Relaxed crystal structures

Np2Ni3As4 (Pm), relaxed in r2SCAN:
{"group": "Pm", "cell": {"a": 4.106, "b": 4.104, "c": 9.329, "beta": 90.15}, "sites": [["Np", "1a", 0, 0, 0], ["Np", "1b", 0.4966, 0.5, 0.502], ["Ni", "1a", 0.0191, 0, 0.3649], ["Ni", "1a", 0.4998, 0, 0.7497], ["Ni", "1b", 0.9919, 0.5, 0.7496], ["As", "1a", 0.5053, 0, 0.2448], ["As", "1a", 0.994, 0, 0.6175], ["As", "1b", 0.4909, 0.5, 0.8841], ["As", "1b", 0.952, 0.5, 0.2456]]}

Ni3Pb2As2 (P-3m1), relaxed in r2SCAN:
{"group": "P-3m1", "cell": {"a": 3.578, "c": 11.583}, "sites": [["Ni", "1a", 0, 0, 0], ["Ni", "2c", 0, 0, 0.2111], ["As", "2d", "1/3", "2/3", 0.1142], ["Pb", "2d", "1/3", "2/3", 0.6303]]}

Ni3Bi2As2 (P-3m1), relaxed in r2SCAN:
{"group": "P-3m1", "cell": {"a": 3.652, "c": 11.469}, "sites": [["Ni", "1a", 0, 0, 0], ["Ni", "2c", 0, 0, 0.2109], ["As", "2d", "1/3", "2/3", 0.1134], ["Bi", "2d", "1/3", "2/3", 0.6477]]}

Ni3Bi2Sb2 (P-3m1), relaxed in r2SCAN:
{"group": "P-3m1", "cell": {"a": 3.909, "c": 10.865}, "sites": [["Ni", "1a", 0, 0, 0], ["Ni", "2c", 0, 0, 0.2325], ["Sb", "2d", "1/3", "2/3", 0.1235], ["Bi", "2d", "1/3", "2/3", 0.6339]]}

Ni7Sb2As6 (P-3m1), relaxed in r2SCAN:
{"group": "P-3m1", "cell": {"a": 3.632, "c": 20.406}, "sites": [["Ni", "1a", 0, 0, 0], ["Ni", "2c", 0, 0, 0.1221], ["Ni", "2c", 0, 0, 0.2443], ["Ni", "2c", 0, 0, 0.3655], ["As", "2d", "1/3", "2/3", 0.061], ["As", "2d", "1/3", "2/3", 0.8166], ["As", "2d", "1/3", "2/3", 0.3066], ["Sb", "2d", "1/3", "2/3", 0.5648]]}

Ni7Pb4As6 (R-3m), relaxed in r2SCAN:
{"group": "R-3m", "cell": {"a": 3.591, "c": 81.892}, "sites": [["Ni", "3a", 0, 0, 0], ["Ni", "6c", 0, 0, 0.0307], ["Ni", "6c", 0, 0, 0.0611], ["Ni", "6c", 0, 0, 0.0911], ["As", "6c", 0, 0, 0.682], ["As", "6c", 0, 0, 0.3796], ["As", "6c", 0, 0, 0.7444], ["Pb", "6c", 0, 0, 0.4465], ["Pb", "6c", 0, 0, 0.8167]]}

Ni9Sb4As6 (P21/m), relaxed in r2SCAN:
{"group": "P2_1/m", "cell": {"a": 6.397, "b": 3.7, "c": 25.565, "beta": 89.9}, "sites": [["Ni", "2e", 0.2513, 0.25, 0.0001], ["Ni", "2e", 0.247, 0.25, 0.0967], ["Ni", "2e", 0.2463, 0.25, 0.9041], ["Ni", "2e", 0.2588, 0.25, 0.1933], ["Ni", "2e", 0.2654, 0.25, 0.8079], ["Ni", "2e", 0.2782, 0.25, 0.2921], ["Ni", "2e", 0.2799, 0.25, 0.7049], ["Ni", "2e", 0.2609, 0.25, 0.3946], ["Ni", "2e", 0.2622, 0.25, 0.6068], ["As", "2e", 0.917, 0.25, 0.0478], ["As", "2e", 0.5841, 0.25, 0.9519], ["As", "2e", 0.9178, 0.25, 0.8545], ["As", "2e", 0.5833, 0.25, 0.1422], ["Sb", "2e", 0.9131, 0.25, 0.244], ["As", "2e", 0.5839, 0.25, 0.759], ["Sb", "2e", 0.9164, 0.25, 0.6562], ["As", "2e", 0.5814, 0.25, 0.3479], ["Sb", "2e", 0.9147, 0.25, 0.4463], ["Sb", "2e", 0.5853, 0.25, 0.5494]]}

Ni9Bi3As8 (R-3m), relaxed in r2SCAN:
{"group": "R-3m", "cell": {"a": 3.61, "c": 87.686}, "sites": [["Ni", "3a", 0, 0, 0], ["Ni", "6c", 0, 0, 0.0285], ["Ni", "6c", 0, 0, 0.0571], ["Ni", "6c", 0, 0, 0.0855], ["Ni", "6c", 0, 0, 0.1135], ["As", "6c", 0, 0, 0.681], ["As", "6c", 0, 0, 0.3761], ["As", "6c", 0, 0, 0.7381], ["As", "6c", 0, 0, 0.4338], ["Bi", "6c", 0, 0, 0.7994], ["Bi", "3b", 0, 0, 0.5]]}

Ni13Bi3As12 (R-3m), relaxed in r2SCAN:
{"group": "R-3m", "cell": {"a": 3.607, "c": 117.835}, "sites": [["Ni", "3a", 0, 0, 0], ["Ni", "6c", 0, 0, 0.0213], ["Ni", "6c", 0, 0, 0.0425], ["Ni", "6c", 0, 0, 0.0637], ["Ni", "6c", 0, 0, 0.085], ["Ni", "6c", 0, 0, 0.1062], ["Ni", "6c", 0, 0, 0.1271], ["As", "6c", 0, 0, 0.6773], ["As", "6c", 0, 0, 0.3652], ["As", "6c", 0, 0, 0.7198], ["As", "6c", 0, 0, 0.4077], ["As", "6c", 0, 0, 0.7624], ["As", "6c", 0, 0, 0.4507], ["Bi", "6c", 0, 0, 0.808], ["Bi", "3b", 0, 0, 0.5]]}

Ni11Bi3As10 (R-3m), relaxed in r2SCAN:
{"group": "R-3m", "cell": {"a": 3.607, "c": 102.84}, "sites": [["Ni", "3a", 0, 0, 0], ["Ni", "6c", 0, 0, 0.0243], ["Ni", "6c", 0, 0, 0.0487], ["Ni", "6c", 0, 0, 0.0731], ["Ni", "6c", 0, 0, 0.0973], ["Ni", "6c", 0, 0, 0.1212], ["As", "6c", 0, 0, 0.3455], ["As", "6c", 0, 0, 0.7032], ["As", "6c", 0, 0, 0.3942], ["As", "6c", 0, 0, 0.752], ["As", "6c", 0, 0, 0.4435], ["Bi", "6c", 0, 0, 0.8043], ["Bi", "3b", 0, 0, 0.5]]}

Ni11Bi3As10 (P21/m), relaxed in r2SCAN:
{"group": "P2_1/m", "cell": {"a": 6.258, "b": 3.614, "c": 34.345, "beta": 93.75}, "sites": [["Ni", "2e", 0.25, 0.25, 0], ["Ni", "2e", 0.2762, 0.25, 0.0729], ["Ni", "2e", 0.2239, 0.25, 0.9271], ["Ni", "2e", 0.3023, 0.25, 0.1459], ["Ni", "2e", 0.1977, 0.25, 0.8541], ["Ni", "2e", 0.329, 0.25, 0.2189], ["Ni", "2e", 0.1719, 0.25, 0.7811], ["Ni", "2e", 0.353, 0.25, 0.2918], ["Ni", "2e", 0.1431, 0.25, 0.7086], ["Ni", "2e", 0.3857, 0.25, 0.3635], ["Ni", "2e", 0.1255, 0.25, 0.6371], ["As", "2e", 0.5966, 0.25, 0.0365], ["As", "2e", 0.9034, 0.25, 0.9635], ["As", "2e", 0.9558, 0.25, 0.1095], ["As", "2e", 0.5442, 0.25, 0.8905], ["As", "2e", 0.6487, 0.25, 0.1824], ["As", "2e", 0.851, 0.25, 0.8175], ["As", "2e", 0.009, 0.25, 0.2555], ["As", "2e", 0.492, 0.25, 0.7442], ["As", "2e", 0.7015, 0.25, 0.3291], ["As", "2e", 0.798, 0.25, 0.6693], ["Bi", "2e", 0.0638, 0.25, 0.4113], ["Bi", "2e", 0.4343, 0.25, 0.5871], ["Bi", "2e", 0.7891, 0.25, 0.5017]]}

Ni11Bi3As10 (R-3m), relaxed in r2SCAN:
{"group": "R-3m", "cell": {"a": 3.607, "c": 207.477}, "sites": [["Ni", "6c", 0, 0, 0.0164], ["Ni", "6c", 0, 0, 0.0282], ["Ni", "6c", 0, 0, 0.0403], ["Ni", "6c", 0, 0, 0.0524], ["Ni", "6c", 0, 0, 0.0644], ["Ni", "6c", 0, 0, 0.0765], ["Ni", "6c", 0, 0, 0.0886], ["Ni", "6c", 0, 0, 0.1006], ["Ni", "6c", 0, 0, 0.1127], ["Ni", "6c", 0, 0, 0.1247], ["Ni", "6c", 0, 0, 0.1366], ["As", "6c", 0, 0, 0.3552], ["As", "6c", 0, 0, 0.7009], ["As", "6c", 0, 0, 0.3797], ["As", "6c", 0, 0, 0.725], ["As", "6c", 0, 0, 0.4038], ["As", "6c", 0, 0, 0.7492], ["As", "6c", 0, 0, 0.428], ["As", "6c", 0, 0, 0.7733], ["As", "6c", 0, 0, 0.4521], ["As", "6c", 0, 0, 0.7978], ["Bi", "6c", 0, 0, 0.6751], ["Bi", "6c", 0, 0, 0.478], ["Bi", "6c", 0, 0, 0.8269]]}
